Relaxed surfaces of LaSrTeAs (R3m)

Miller indices refer to the conventional cell with roughly a = 4.4 Å, c = 22.2 Å. A slab's termination, or an adsorbate's site, needn't be the most stable one. Unless it was free, the lattice is the bulk crystal's, which may come from another functional.

A (11-20) slab (4 As, 4 La, 4 Sr and 4 Te atoms), relaxed in RPBE:
16
Lattice="7.9429 0 0 2.6476 7.6382 0 0 0 22.5188" pbc="T T F"
Te 8.007 5.633 7.687
As 2.552 1.526 7.909
Sr 5.237 3.445 8.003
La 2.729 7.628 8.101
La 3.995 0 9.927
Sr 1.289 3.479 9.972
As 6.62 1.598 10.076
Te 3.99 5.572 10.134
As 2.649 1.598 12.442
Te 7.961 5.572 12.385
Sr 5.26 3.479 12.547
La 0.023 0 12.592
La 6.701 7.628 14.418
Sr 1.266 3.445 14.516
As 6.524 1.526 14.61
Te 4.036 5.633 14.831

A (11-20) slab with H added as an adsorbate (4 As, 1 H, 4 La, 4 Sr and 4 Te atoms), relaxed in RPBE with the first 8 atoms held:
17
Lattice="7.9429 0 0 2.6476 7.6382 0 0 0 22.5188" pbc="T T F"
Te 8.007 5.633 6.437
As 2.552 1.526 6.659
Sr 5.237 3.445 6.753
La 2.729 7.628 6.851
La 3.995 0 8.677
Sr 1.289 3.479 8.722
As 6.62 1.598 8.826
Te 3.99 5.572 8.884
Te 7.968 5.566 11.128
La 0.006 0.015 11.208
As 2.64 1.606 11.194
Sr 5.275 3.448 11.187
La 6.603 7.559 13.095
Sr 1.363 3.501 13.236
Te 4.008 5.635 13.532
As 6.514 1.708 13.558
H 7.157 0.292 13.719

A (11-20) slab with H added as an adsorbate (4 As, 1 H, 4 La, 4 Sr and 4 Te atoms), relaxed in RPBE with the first 8 atoms held:
17
Lattice="7.9429 0 0 2.6476 7.6382 0 0 0 22.5188" pbc="T T F"
Te 8.007 5.633 6.437
As 2.552 1.526 6.659
Sr 5.237 3.445 6.753
La 2.729 7.628 6.851
La 3.995 0 8.677
Sr 1.289 3.479 8.722
As 6.62 1.598 8.826
Te 3.99 5.572 8.884
Te 7.955 5.563 11.114
As 2.631 1.603 11.188
Sr 5.28 3.46 11.211
La 10.584 7.623 11.182
La 6.624 7.568 13.112
Sr 1.353 3.506 13.238
H 5.25 2.275 13.541
Te 3.986 5.671 13.534
As 6.623 1.481 13.601

A (11-20) slab with H added as an adsorbate (4 As, 1 H, 4 La, 4 Sr and 4 Te atoms), relaxed in RPBE with the first 8 atoms held:
17
Lattice="7.9429 0 0 2.6476 7.6382 0 0 0 22.5188" pbc="T T F"
Te 8.007 5.633 6.437
As 2.552 1.526 6.659
Sr 5.237 3.445 6.753
La 2.729 7.628 6.851
La 3.995 0 8.677
Sr 1.289 3.479 8.722
As 6.62 1.598 8.826
Te 3.99 5.572 8.884
Te 7.951 5.564 11.107
As 2.627 1.619 11.184
Sr 5.233 3.518 11.239
La 2.675 7.608 11.209
La 6.555 7.526 13.082
Sr 1.306 3.48 13.206
As 6.481 1.552 13.364
Te 3.962 5.65 13.595
H 7.044 1.913 14.761
